Relaxed structures from a DFT study of SiH2I2 adsorbed on bare InP(110)

They can include metastable forms and reference structures, such as a clean host or a free molecule. Learned potentials proposed many of the starting structures, and made any amorphous part.

A slab (H2I2In30P30Si), relaxed in r2SCAN+rVV10 with the first 24 atoms held:
65
Lattice="12.4857 0 0 0 11.7716 0 0 0 30" pbc="T T F"
P 2.082 1.655 5
P 6.243 1.657 5.001
P 10.404 1.655 5
P 2.081 7.543 5.002
P 6.243 7.545 5.001
P 10.405 7.543 5.002
In 0 0.414 5.651
In 4.163 0.413 5.651
In 8.323 0.413 5.651
In 0 6.3 5.651
In 4.162 6.301 5.651
In 8.323 6.301 5.651
In 2.083 2.927 7.23
In 6.243 2.928 7.231
In 10.403 2.927 7.23
In 2.08 8.813 7.234
In 6.243 8.815 7.232
In 10.406 8.813 7.234
P 0 4.403 7.308
P 4.162 4.407 7.311
P 8.323 4.407 7.311
P 0 10.293 7.313
P 4.161 10.292 7.313
P 8.325 10.292 7.313
P 6.248 7.35 9.347
In 4.163 0.036 9.378
In 8.34 0.033 9.386
In 12.481 0.005 9.396
P 2.072 1.51 9.384
P 6.251 1.525 9.402
P 10.417 1.525 9.399
In 4.144 5.889 9.384
In 8.348 5.868 9.424
In 12.473 5.869 9.404
P 2.067 7.38 9.392
P 10.406 7.383 9.384
In 6.262 8.911 11.349
P 4.169 4.36 11.44
P 4.143 10.301 11.444
P 8.334 4.44 11.525
P 12.47 4.393 11.498
In 2.067 8.824 11.525
P 8.35 10.322 11.454
P 12.462 10.273 11.463
In 2.058 2.903 11.553
In 6.295 2.907 11.597
In 10.37 2.896 11.596
In 10.38 8.768 11.552
In 4.151 0.41 13.128
In 12.453 0.389 13.135
In 3.987 6.214 13.083
In 12.479 6.296 13.151
In 8.284 0.311 13.289
P 6.277 7.329 13.394
In 8.555 5.96 13.572
P 2.057 1.629 13.776
P 6.209 1.643 13.806
P 10.385 1.616 13.817
P 2.067 7.58 13.803
P 10.459 7.593 13.806
H 4.945 9.79 14.704
Si 5.93 8.735 15.066
I 8.001 9.997 15.67
I 8.1 4.634 15.904
H 5.541 8.079 16.332
